Relaxed structures from a DFT study of an O vacancy holding one H in amorphous In-Ga-Zn oxide (In:Ga:Zn = 3:1:1)

They can include metastable forms and reference structures, such as a clean host or a free molecule. Learned potentials proposed many of the starting structures, and made any amorphous part.

A periodic cell (Ga14HIn42O97Zn14, charge +1), relaxed in r2SCAN:
168
Lattice="12.9138 0 0 0 12.9138 0 0 0 12.9138" pbc="T T T"
In 5.005 7.303 0.026
In 4.876 10.623 0.158
O 3.766 12.443 0.237
O 11.243 1.745 0.317
Ga 5.128 0.779 0.445
Ga 9.346 1.415 0.395
O 4.051 2.411 0.39
O 1.102 5.896 0.568
O 8.764 9.668 0.577
In 1.977 2.475 0.701
O 11.67 8.369 0.662
In 0.053 12.708 0.946
O 11.287 4.832 1.022
Zn 2.378 9.022 0.976
O 8.551 6.078 1.065
O 5.961 5.194 1.167
Ga 2.789 5.81 1.245
O 1.09 10.793 1.224
O 6.366 11.778 1.303
O 6.202 8.369 1.496
O 6.142 1.558 1.731
In 12.449 6.614 1.711
O 3.627 7.339 1.695
Ga 12.537 9.674 1.741
O 11.379 11.334 1.663
Ga 11.783 2.78 1.793
O 1.787 0.635 1.991
O 3.799 10.116 1.974
O 0.62 3.201 2.099
In 5.175 3.454 2.066
O 8.966 1.134 2.16
O 3.129 4.262 2.151
O 1.02 8.293 2.157
In 7.473 10.061 2.186
Ga 7.313 0.223 2.45
In 2.766 11.795 2.467
In 9.754 4.977 2.555
In 7.077 6.566 2.572
O 12.025 0.94 2.722
H 10.644 3.234 2.913
In 4.659 8.569 3.129
O 8.398 11.668 3.118
In 10.308 12.58 3.178
O 8.31 8.376 3.331
O 11.016 6.476 3.451
O 11.926 9.281 3.466
O 7.981 4.944 3.561
O 0.812 6.009 3.618
In 0.843 0.891 3.894
In 1.92 4.104 3.871
Ga 1.432 7.778 3.888
O 6.039 9.973 3.975
O 5.313 3.329 4.072
O 5.82 7.082 4.098
In 10.216 8.393 4.122
O 1.138 11.616 4.08
O 6.666 0.621 4.243
O 3.842 12.398 4.304
O 3.165 7.859 4.419
O 2.477 2.096 4.484
Zn 4.506 1.623 4.62
O 10.878 11.189 4.733
O 9.991 0.928 4.918
Ga 12.629 10.459 4.852
Zn 6.819 4.238 4.97
In 5.876 11.775 4.989
Zn 8.168 1.426 5.15
O 0.191 3.625 5.147
In 12.177 5.552 5.12
O 0.678 8.736 5.273
In 7.32 8.826 5.302
O 10.477 4.379 5.495
In 11.3 2.375 5.626
O 2.955 4.807 5.649
In 4.37 6.582 5.586
In 2.419 11.538 5.832
O 0.067 1.105 5.912
O 9.253 8.224 5.954
O 8.053 3.143 6.124
O 7.681 10.911 6.104
Zn 1.488 2.457 6.224
In 9.706 11.8 6.299
O 5.751 5.202 6.376
O 5.079 1.85 6.499
O 5.822 8.08 6.593
O 2.899 9.742 6.637
O 0.198 11.053 6.559
O 0.301 6.394 6.686
Ga 1.659 8.354 6.836
O 4.941 11.723 6.874
In 4.335 3.817 7.129
Ga 9.482 4.307 7.081
O 8.293 0.473 7.15
O 3.034 7.098 7.25
Zn 1.843 5.301 7.261
O 2.17 12.721 7.488
In 6.949 2.141 7.633
O 2.702 2.48 7.627
Zn 6.784 6.602 7.589
In 4.693 9.62 7.573
O 10.864 0.019 7.673
O 10.632 2.738 7.674
In 0.077 -0.001 7.804
O 10.348 10.344 7.797
In 3.974 0.635 7.945
O 8.243 5.353 7.892
Zn 9.444 8.677 7.895
Zn 12.299 9.908 7.974
In 7.021 11.822 8.03
O 0.659 8.538 8.372
Ga 9.702 1.229 8.516
O 10.832 5.15 8.451
O 3.245 4.85 8.71
In 12.519 6.604 8.7
O 6.283 10.094 8.746
O 5.893 0.547 8.833
O 5.685 3.358 8.768
O 0.556 4.51 8.81
O 8.021 7.865 8.942
Ga 11.839 3.59 8.988
Ga 3.718 6.699 9.021
O 10.892 7.851 9.14
O 8.347 2.287 9.221
O 0.114 1.862 9.273
O 5.576 6.501 9.256
O 12.545 11.43 9.325
O 4.138 8.667 9.397
In 2.012 2.998 9.529
In 9.333 6.311 9.548
In 10.401 11.537 9.617
O 8.345 11.858 9.662
Zn 6.462 4.847 9.753
O 3.467 1.401 10.127
O 2.267 7.042 10.143
In 6.328 8.545 10.088
O 10.423 0.724 10.204
In 5.564 1.944 10.381
In 2.463 9.125 10.549
Zn 9.171 3.125 10.713
O 8.204 4.904 10.696
O 11.183 3.475 10.783
O 2.194 11.293 10.785
O 12.479 6.252 10.936
Ga 0.375 11.083 10.983
O 10.42 10.003 11.087
In 12.088 1.41 11.209
In 11.583 8.231 11.289
O 0.495 9.276 11.34
O 5.836 3.768 11.439
In 1.507 5.701 11.44
Zn 2.719 0.111 11.451
In 7.413 11.919 11.482
O 2.09 3.68 11.561
O 9.98 6.82 11.607
O 6.284 10.197 11.628
O 6.103 0.585 11.811
O 6.745 7.264 11.788
Zn 4.043 3.971 11.97
Zn 11.149 5.128 11.971
O 12.129 12.118 11.997
O 1.063 1.092 12.285
O 3.611 5.784 12.436
O 3.64 8.972 12.364
O 8.652 2.94 12.604
In 7.428 4.668 12.641
O 9.01 12.634 12.618
In 8.562 7.806 12.745
In 10.275 10.991 12.868

A periodic cell (Ga14HIn42O97Zn14, charge +1), relaxed in HSE06:
168
Lattice="12.9138 0 0 0 12.9138 0 0 0 12.9138" pbc="T T T"
In 4.981 7.36 0.017
In 4.886 10.655 0.173
O 3.786 12.461 0.196
O 11.228 1.725 0.314
Ga 5.111 0.814 0.422
Ga 9.338 1.384 0.384
O 4.024 2.429 0.41
O 1.13 5.924 0.561
O 8.775 9.617 0.584
In 1.96 2.449 0.687
O 11.692 8.379 0.659
In 0.073 12.662 0.938
O 11.278 4.944 0.997
O 8.509 6.072 1.034
Zn 2.375 9.037 1.016
O 5.981 5.121 1.184
Ga 2.806 5.82 1.255
O 1.084 10.771 1.269
O 6.382 11.733 1.328
O 6.202 8.351 1.506
O 6.104 1.526 1.749
In 12.466 6.625 1.691
O 3.603 7.377 1.684
O 11.37 11.331 1.652
Ga 11.794 2.665 1.831
Ga 12.512 9.666 1.775
O 1.781 0.597 1.997
O 3.813 10.135 1.991
O 8.951 1.093 2.14
O 0.613 3.183 2.056
In 5.158 3.436 2.09
O 3.137 4.291 2.185
O 0.991 8.291 2.194
In 7.488 10.03 2.187
Ga 7.3 0.186 2.448
In 9.765 5.01 2.488
In 2.749 11.771 2.521
In 7.06 6.537 2.564
O 12.04 0.905 2.722
H 10.643 3.239 2.855
In 4.665 8.561 3.133
O 8.412 11.636 3.108
In 10.297 12.572 3.184
O 8.292 8.354 3.361
O 11.031 6.456 3.457
O 11.867 9.307 3.498
O 8.037 4.97 3.556
O 0.821 5.996 3.625
In 0.846 0.875 3.902
In 1.923 4.1 3.874
Ga 1.432 7.761 3.907
O 5.734 6.988 4.025
O 6.045 9.954 3.994
O 5.348 3.31 4.076
In 10.205 8.317 4.117
O 1.14 11.616 4.108
O 6.672 0.583 4.244
O 3.827 12.368 4.332
O 3.163 7.877 4.427
O 2.476 2.085 4.466
Zn 4.515 1.633 4.642
O 10.927 11.285 4.763
O 9.987 0.969 4.889
Ga 12.622 10.462 4.871
Zn 6.841 4.256 4.963
In 5.86 11.761 4.986
O 0.192 3.592 5.104
In 12.185 5.51 5.101
Zn 8.162 1.426 5.155
O 0.679 8.735 5.278
In 7.362 8.887 5.327
O 10.502 4.358 5.532
O 2.956 4.797 5.648
In 4.36 6.569 5.567
In 11.301 2.36 5.652
O 0.073 1.103 5.914
In 2.41 11.535 5.854
O 9.272 8.254 5.955
O 8.046 3.145 6.137
O 7.7 10.936 6.102
Zn 1.506 2.443 6.211
In 9.714 11.805 6.313
O 5.739 5.207 6.372
O 5.075 1.863 6.519
O 5.844 8.087 6.54
O 0.216 11.042 6.576
O 0.267 6.348 6.677
O 2.908 9.759 6.66
Ga 1.67 8.376 6.837
O 4.966 11.723 6.878
In 4.338 3.832 7.145
Ga 9.491 4.302 7.1
O 8.294 0.48 7.155
O 3.037 7.11 7.237
Zn 1.843 5.317 7.253
In 4.716 9.609 7.549
O 2.173 12.751 7.473
In 6.954 2.15 7.643
O 2.702 2.501 7.633
Zn 6.778 6.602 7.578
O 10.871 0.036 7.655
O 10.646 2.737 7.691
O 10.345 10.36 7.811
In 0.075 12.905 7.799
In 3.973 0.653 7.941
O 8.256 5.367 7.886
Zn 9.454 8.68 7.908
Zn 12.301 9.903 7.988
In 7.015 11.837 8.022
O 0.636 8.497 8.345
Ga 9.709 1.23 8.517
O 10.814 5.138 8.492
O 3.24 4.872 8.699
In 12.485 6.587 8.674
O 6.319 10.08 8.693
O 5.886 0.556 8.831
O 5.692 3.365 8.768
O 0.546 4.506 8.813
Ga 11.84 3.583 9.011
Ga 3.722 6.716 9.011
O 8.022 7.87 8.954
O 10.887 7.843 9.135
O 8.362 2.295 9.214
O 5.574 6.517 9.237
O 0.118 1.861 9.297
O 12.533 11.441 9.317
O 4.147 8.7 9.381
In 1.999 3.011 9.525
In 9.314 6.316 9.552
In 10.392 11.537 9.623
O 8.34 11.868 9.648
Zn 6.441 4.864 9.773
O 3.463 1.412 10.115
In 6.328 8.577 10.072
O 10.437 0.707 10.193
O 2.335 7.065 10.195
In 5.543 1.952 10.367
In 2.495 9.144 10.57
Zn 9.167 3.144 10.71
O 8.186 4.922 10.726
O 11.181 3.467 10.797
O 2.18 11.29 10.765
O 12.496 6.269 10.918
Ga 0.364 11.072 10.964
O 10.45 10.019 11.091
In 12.083 1.395 11.215
In 11.59 8.236 11.278
O 0.501 9.27 11.298
Zn 2.718 0.102 11.429
O 5.819 3.756 11.433
In 1.515 5.724 11.442
O 2.094 3.706 11.543
In 7.4 11.954 11.452
O 9.978 6.849 11.585
O 6.257 10.258 11.603
O 6.121 0.631 11.812
O 6.702 7.339 11.774
Zn 4.037 3.989 11.992
Zn 11.161 5.153 11.953
O 12.147 12.109 12.001
O 1.058 1.085 12.287
O 3.644 9.017 12.383
O 3.642 5.8 12.464
O 8.641 2.906 12.597
O 9.007 12.607 12.594
In 7.411 4.604 12.657
In 8.534 7.78 12.717
In 10.255 10.966 12.878

A periodic cell (Ga14HIn42O97Zn14, net moment 1 μB), relaxed in r2SCAN:
168
Lattice="12.9138 0 0 0 12.9138 0 0 0 12.9138" pbc="T T T"
In 4.687 10.626 0.067
In 10.267 10.955 0.066
O 3.704 12.478 0.206
O 11.273 1.851 0.319
Ga 5.043 0.843 0.357
Ga 9.396 1.459 0.426
O 4.02 2.451 0.408
O 8.595 9.727 0.429
In 1.954 2.487 0.719
O 1.157 5.926 0.651
O 11.627 8.367 0.76
O 11.397 4.867 0.914
O 8.516 6.141 1.009
Zn 2.288 8.997 0.974
In 0.008 12.752 0.988
O 6.421 11.699 1.13
O 6.06 5.064 1.258
Ga 2.857 5.793 1.312
O 1.052 10.803 1.304
O 6.186 8.345 1.499
Ga 11.764 3.135 1.624
O 6.068 1.472 1.714
O 3.557 7.415 1.651
O 11.371 11.296 1.729
In 12.419 6.566 1.776
Ga 12.498 9.675 1.866
O 3.777 10.115 1.946
O 1.779 0.64 1.998
O 0.613 3.215 2.146
In 5.165 3.409 2.091
O 8.933 1.103 2.163
O 3.15 4.26 2.241
O 0.944 8.292 2.228
In 7.425 10.006 2.179
Ga 7.284 0.161 2.378
In 2.738 11.787 2.466
In 7.137 6.576 2.567
O 12.011 0.886 2.715
O 8.391 11.626 3.034
In 4.648 8.553 3.121
In 10.298 12.602 3.188
H 8.686 3.079 3.261
In 9.764 4.584 3.372
O 8.285 8.428 3.404
O 11.054 6.367 3.594
O 11.835 9.309 3.583
O 0.83 5.992 3.706
In 0.81 0.867 3.882
In 1.89 4.078 3.924
O 5.544 6.806 3.853
Ga 1.405 7.79 3.941
O 6.013 9.995 3.985
O 5.392 3.29 4.092
O 8.073 5.497 4.083
O 6.745 0.664 4.172
In 10.196 8.239 4.169
O 1.199 11.58 4.236
O 3.934 12.489 4.162
O 3.132 7.933 4.447
Zn 8.227 1.915 4.479
O 2.467 2.085 4.475
Zn 4.493 1.605 4.577
O 10.973 11.403 4.785
O 9.89 1.028 4.909
Zn 6.714 4.434 4.95
Ga 12.611 10.449 4.978
In 5.938 11.867 5.002
In 12.272 5.54 5.274
O 0.635 8.71 5.339
O 0.203 3.608 5.352
In 7.421 9.052 5.374
O 10.504 4.299 5.47
In 4.325 6.55 5.525
O 2.952 4.77 5.687
In 2.698 11.597 5.792
O 0.179 1.019 5.889
In 11.333 2.169 5.91
O 9.33 8.425 6.039
O 7.976 3.159 6.058
O 7.641 11.097 6.077
Zn 1.545 2.385 6.255
In 9.719 12.05 6.265
O 5.698 5.227 6.423
O 5.883 8.077 6.44
O 5.027 1.77 6.472
O 2.871 9.742 6.618
O 4.721 11.694 6.722
O 0.392 6.481 6.792
O 12.811 10.862 6.769
Ga 9.296 4.257 6.909
Ga 1.695 8.339 6.855
In 4.359 3.766 7.151
O 3.101 7.082 7.246
Zn 1.892 5.279 7.327
O 8.427 0.459 7.405
O 11.022 0.461 7.444
In 6.937 1.965 7.456
Zn 6.78 6.617 7.492
In 4.708 9.598 7.469
O 2.154 12.659 7.49
O 2.725 2.448 7.674
O 10.492 2.984 7.806
O 8.332 5.48 7.779
In 0.084 12.752 7.77
In 3.963 0.595 8.035
Zn 9.503 8.881 7.969
O 9.709 10.8 7.981
Zn 12.334 9.751 8.263
In 7.354 11.709 8.269
O 6.388 9.984 8.532
Ga 9.709 1.335 8.574
O 10.995 5.418 8.63
O 0.998 8.579 8.565
O 5.945 0.407 8.735
O 5.803 3.295 8.668
O 3.332 4.825 8.744
In 12.666 6.727 8.831
O 0.632 4.587 8.875
Ga 3.792 6.688 9.006
O 8.159 7.955 9.043
O 11.2 8.303 8.992
Ga 11.862 3.752 9.054
O 5.659 6.512 9.184
O 0.102 1.994 9.332
O 8.2 2.233 9.343
O 4.18 8.688 9.334
O 12.411 11.435 9.399
In 9.325 6.322 9.514
In 2.049 3.001 9.57
Zn 6.444 4.82 9.73
In 10.286 11.564 9.857
In 6.335 8.576 10.047
O 3.571 1.42 10.121
O 8.243 11.77 10.126
O 10.449 0.749 10.171
O 2.419 6.99 10.224
In 5.964 1.876 10.285
In 2.405 9.124 10.386
Zn 9.153 3.166 10.715
O 8.204 4.941 10.674
O 2.163 11.348 10.709
O 11.143 3.54 10.802
O 12.575 6.362 11.014
Ga 0.365 11.139 11.032
In 12.105 1.471 11.212
O 10.46 9.981 11.212
Zn 2.72 0.162 11.38
O 5.896 3.724 11.389
In 11.65 8.283 11.424
O 0.531 9.336 11.407
In 1.588 5.719 11.536
O 10.019 6.895 11.508
O 2.113 3.686 11.599
O 6.084 10.153 11.566
O 6.679 7.281 11.743
O 6.097 0.547 11.816
Zn 4.103 3.916 11.916
Zn 11.159 5.207 11.92
In 7.359 11.77 11.955
O 12.107 12.169 12.037
O 1.068 1.114 12.283
O 3.492 8.968 12.307
O 3.7 5.717 12.518
O 8.616 2.905 12.579
In 7.466 4.678 12.671
In 8.52 7.795 12.674
O 9.12 12.66 12.703
In 4.947 7.399 12.891

A periodic cell (Ga14HIn42O97Zn14, net moment 1 μB), relaxed in HSE06:
168
Lattice="12.9138 0 0 0 12.9138 0 0 0 12.9138" pbc="T T T"
In 4.713 10.648 0.092
In 10.221 10.945 0.054
O 3.717 12.482 0.193
O 11.266 1.873 0.325
Ga 5.034 0.849 0.397
Ga 9.404 1.447 0.43
O 8.626 9.654 0.448
O 3.994 2.454 0.458
In 1.937 2.449 0.721
O 1.169 5.942 0.657
O 11.656 8.344 0.747
O 11.417 4.919 0.861
O 8.46 6.126 0.979
Zn 2.289 9.027 1.002
In 0.014 12.706 0.991
O 6.448 11.707 1.117
O 6.074 4.993 1.29
Ga 2.855 5.823 1.343
O 1.047 10.785 1.336
Ga 11.769 3.216 1.546
O 6.173 8.345 1.504
O 3.548 7.453 1.659
O 11.348 11.247 1.693
O 6.049 1.46 1.755
In 12.425 6.575 1.766
Ga 12.478 9.654 1.868
O 1.791 0.609 1.998
O 3.796 10.14 1.962
O 0.603 3.2 2.11
In 5.144 3.395 2.141
O 8.944 1.077 2.156
O 0.937 8.285 2.246
In 7.443 9.988 2.161
O 3.161 4.307 2.288
Ga 7.299 0.148 2.382
In 2.729 11.77 2.501
In 7.115 6.555 2.557
O 12.048 0.764 2.713
O 8.41 11.601 3.009
In 4.656 8.557 3.128
In 10.308 12.566 3.187
H 8.73 3.042 3.258
In 9.748 4.563 3.417
O 8.279 8.412 3.4
O 11.05 6.354 3.584
O 11.816 9.291 3.59
O 0.83 5.979 3.705
In 0.822 0.843 3.874
In 1.895 4.076 3.932
O 5.544 6.816 3.855
Ga 1.415 7.768 3.945
O 6.024 9.994 3.978
O 5.4 3.266 4.122
O 8.046 5.473 4.055
O 6.772 0.623 4.178
In 10.181 8.21 4.158
O 1.216 11.562 4.248
O 3.935 12.475 4.182
O 3.143 7.917 4.445
Zn 8.237 1.881 4.536
O 2.463 2.079 4.458
Zn 4.496 1.597 4.615
O 10.976 11.389 4.798
O 9.924 1.015 4.902
Zn 6.727 4.412 4.987
Ga 12.61 10.422 4.968
In 5.951 11.849 5.003
In 12.265 5.517 5.25
O 0.201 3.591 5.313
O 0.657 8.696 5.335
In 7.424 9.047 5.359
O 10.498 4.308 5.468
In 4.331 6.546 5.525
O 2.953 4.763 5.693
In 2.716 11.577 5.786
O 0.197 1.01 5.871
In 11.368 2.168 5.863
O 9.323 8.424 6.016
O 7.99 3.143 6.088
O 7.641 11.08 6.076
Zn 1.565 2.373 6.242
In 9.713 12.034 6.265
O 5.686 5.227 6.435
O 5.894 8.09 6.441
O 5.052 1.791 6.507
O 2.896 9.741 6.617
O 4.735 11.701 6.721
O 0.341 6.455 6.776
O 12.835 10.813 6.756
Ga 1.707 8.354 6.856
Ga 9.328 4.217 6.957
In 4.358 3.774 7.17
O 3.094 7.08 7.241
Zn 1.882 5.305 7.315
O 8.433 0.444 7.409
O 11.048 0.432 7.41
In 6.97 1.99 7.542
Zn 6.783 6.615 7.509
In 4.727 9.6 7.465
O 2.161 12.666 7.452
O 2.724 2.453 7.686
O 10.64 2.987 7.736
In 0.088 12.689 7.702
O 8.354 5.481 7.761
In 3.97 0.591 7.984
Zn 9.495 8.871 7.956
O 9.714 10.793 7.976
Zn 12.348 9.732 8.278
In 7.353 11.733 8.269
Ga 9.792 1.351 8.517
O 6.377 10.025 8.544
O 1.001 8.537 8.56
O 5.778 3.293 8.717
O 3.322 4.835 8.74
O 10.96 5.404 8.695
O 5.932 0.441 8.773
In 12.615 6.719 8.802
O 0.627 4.626 8.87
Ga 3.791 6.699 9.005
O 8.135 7.951 9.034
O 11.19 8.302 8.972
O 8.39 2.415 9.134
Ga 11.883 3.75 9.076
O 5.648 6.517 9.185
O 4.178 8.713 9.321
O 0.112 2.059 9.397
O 12.411 11.441 9.369
In 9.275 6.311 9.521
In 2.033 3.047 9.565
Zn 6.402 4.828 9.786
In 10.284 11.573 9.833
In 6.324 8.621 10.042
O 10.472 0.744 10.136
O 3.518 1.407 10.111
O 8.249 11.781 10.113
In 5.648 1.891 10.314
O 2.498 7.011 10.293
In 2.416 9.134 10.399
Zn 9.131 3.18 10.698
O 8.16 4.962 10.724
O 2.14 11.341 10.685
O 11.134 3.541 10.812
O 12.591 6.395 10.995
Ga 0.342 11.137 11.006
In 12.095 1.472 11.222
O 10.507 10.018 11.201
Zn 2.684 0.135 11.399
O 5.847 3.717 11.415
In 11.646 8.292 11.42
O 0.523 9.34 11.371
In 1.586 5.748 11.547
O 10.009 6.923 11.482
O 2.121 3.721 11.592
O 6.078 10.227 11.557
O 6.629 7.369 11.73
O 6.075 0.622 11.834
Zn 11.164 5.236 11.865
In 7.325 11.858 11.908
Zn 4.083 3.965 12.01
O 12.127 12.187 12.033
O 1.064 1.112 12.29
O 3.497 9.019 12.323
O 8.608 2.867 12.556
O 3.71 5.758 12.567
In 8.487 7.756 12.649
In 7.455 4.602 12.71
O 9.11 12.659 12.681
In 4.917 7.455 12.886

A periodic cell (Ga14HIn42O97Zn14, charge -1), relaxed in r2SCAN:
168
Lattice="12.9138 0 0 0 12.9138 0 0 0 12.9138" pbc="T T T"
In 4.699 10.626 0.077
In 10.277 10.948 0.051
O 3.7 12.47 0.224
Ga 5.026 0.848 0.365
Ga 9.436 1.457 0.449
O 11.296 1.889 0.367
O 3.994 2.443 0.418
O 8.589 9.732 0.398
O 1.202 6.03 0.639
O 11.648 8.404 0.739
In 1.911 2.52 0.76
O 11.524 4.96 0.76
O 8.505 6.163 0.95
Zn 2.302 8.989 0.983
In 12.902 12.784 1.013
O 6.434 11.689 1.133
O 6.088 5.031 1.288
Ga 2.876 5.799 1.317
O 1.052 10.833 1.307
O 6.206 8.341 1.495
O 6.055 1.46 1.724
Ga 11.639 3.3 1.686
O 3.586 7.416 1.655
O 11.35 11.277 1.723
In 12.417 6.592 1.761
Ga 12.504 9.696 1.872
O 1.785 0.664 2.013
O 3.783 10.114 1.955
In 5.161 3.394 2.111
O 8.948 1.068 2.166
O 0.543 3.234 2.166
O 3.126 4.243 2.22
O 0.955 8.322 2.237
In 7.444 9.993 2.173
Ga 7.285 0.16 2.393
In 2.732 11.793 2.453
In 7.201 6.556 2.572
O 12.029 0.768 2.774
In 4.677 8.541 3.119
O 8.375 11.61 3.059
In 10.289 12.568 3.204
In 9.768 4.338 3.342
H 8.149 3.106 3.377
O 8.305 8.422 3.406
O 11.09 6.387 3.594
O 11.838 9.326 3.588
O 0.859 5.994 3.689
O 5.585 6.79 3.84
In 0.814 0.848 3.91
In 1.859 4.061 3.904
Ga 1.414 7.787 3.938
O 8.159 5.447 4.049
O 6.024 9.978 3.99
O 5.306 3.308 4.121
O 6.71 0.642 4.18
In 10.218 8.207 4.178
O 1.201 11.572 4.247
O 3.92 12.479 4.167
O 3.15 7.912 4.434
Zn 8.199 1.915 4.467
O 2.454 2.079 4.49
Zn 4.481 1.584 4.583
O 10.958 11.384 4.816
O 9.856 1.018 4.924
Zn 6.759 4.379 4.895
Ga 12.611 10.451 4.985
In 5.927 11.847 5.004
In 12.248 5.537 5.225
O 0.648 8.71 5.336
O 0.199 3.619 5.356
In 7.443 9.052 5.376
O 10.494 4.257 5.485
In 4.33 6.509 5.486
O 2.946 4.755 5.673
In 2.688 11.593 5.804
O 0.169 1.034 5.918
In 11.31 2.164 5.913
O 9.344 8.43 6.049
O 7.964 3.155 6.12
O 7.639 11.096 6.082
Zn 1.532 2.412 6.263
In 9.703 12.059 6.275
O 5.71 5.188 6.375
O 5.895 8.058 6.419
O 5.02 1.751 6.483
O 2.885 9.729 6.596
O 4.718 11.686 6.728
O 0.384 6.471 6.761
Ga 1.712 8.328 6.841
O 12.844 10.881 6.772
Ga 9.284 4.257 6.916
In 4.358 3.753 7.131
O 3.117 7.071 7.222
Zn 1.883 5.271 7.299
O 8.418 0.458 7.43
Zn 6.749 6.565 7.44
In 4.722 9.583 7.442
O 11.011 0.461 7.46
In 6.923 1.955 7.475
O 2.156 12.647 7.51
O 2.721 2.442 7.677
O 10.476 2.98 7.828
O 8.343 5.523 7.762
In 0.084 12.781 7.793
Zn 9.518 8.891 7.98
O 9.696 10.814 7.991
In 3.956 0.592 8.052
Zn 12.377 9.766 8.261
In 7.356 11.704 8.281
O 6.408 9.966 8.497
Ga 9.698 1.337 8.594
O 10.986 5.419 8.631
O 1.028 8.567 8.555
O 5.788 3.296 8.677
O 3.327 4.827 8.721
O 5.936 0.396 8.754
O 0.624 4.567 8.837
In 12.655 6.73 8.786
Ga 11.857 3.743 9.033
Ga 3.802 6.684 8.984
O 11.228 8.329 8.961
O 8.208 8.009 9.128
O 5.672 6.508 9.151
O 0.109 1.973 9.342
O 4.193 8.698 9.313
O 8.182 2.222 9.377
O 12.424 11.444 9.406
In 9.313 6.325 9.51
In 2.046 3.008 9.57
Zn 6.433 4.82 9.746
In 10.294 11.58 9.855
In 6.339 8.588 10.033
O 3.57 1.433 10.134
O 8.246 11.777 10.137
O 10.458 0.761 10.186
O 2.483 7.001 10.245
In 5.973 1.875 10.297
In 2.427 9.134 10.382
Zn 9.158 3.163 10.73
O 8.202 4.938 10.676
O 2.18 11.367 10.711
O 11.145 3.539 10.779
O 12.618 6.403 10.948
Ga 0.383 11.162 11.042
In 12.105 1.499 11.246
O 10.478 9.989 11.194
Zn 2.711 0.187 11.405
O 5.894 3.722 11.401
In 11.675 8.3 11.407
O 0.554 9.355 11.392
In 1.607 5.745 11.54
O 10.044 6.919 11.474
O 6.077 10.176 11.548
O 2.105 3.708 11.595
O 6.665 7.295 11.716
O 6.086 0.545 11.829
Zn 11.206 5.239 11.83
Zn 4.095 3.897 11.932
In 7.368 11.778 11.97
O 12.12 12.184 12.049
O 1.075 1.135 12.296
O 3.5 8.973 12.311
O 3.734 5.707 12.531
O 8.622 2.886 12.59
In 8.521 7.804 12.617
In 7.475 4.656 12.685
O 9.142 12.665 12.694
In 4.96 7.404 12.89
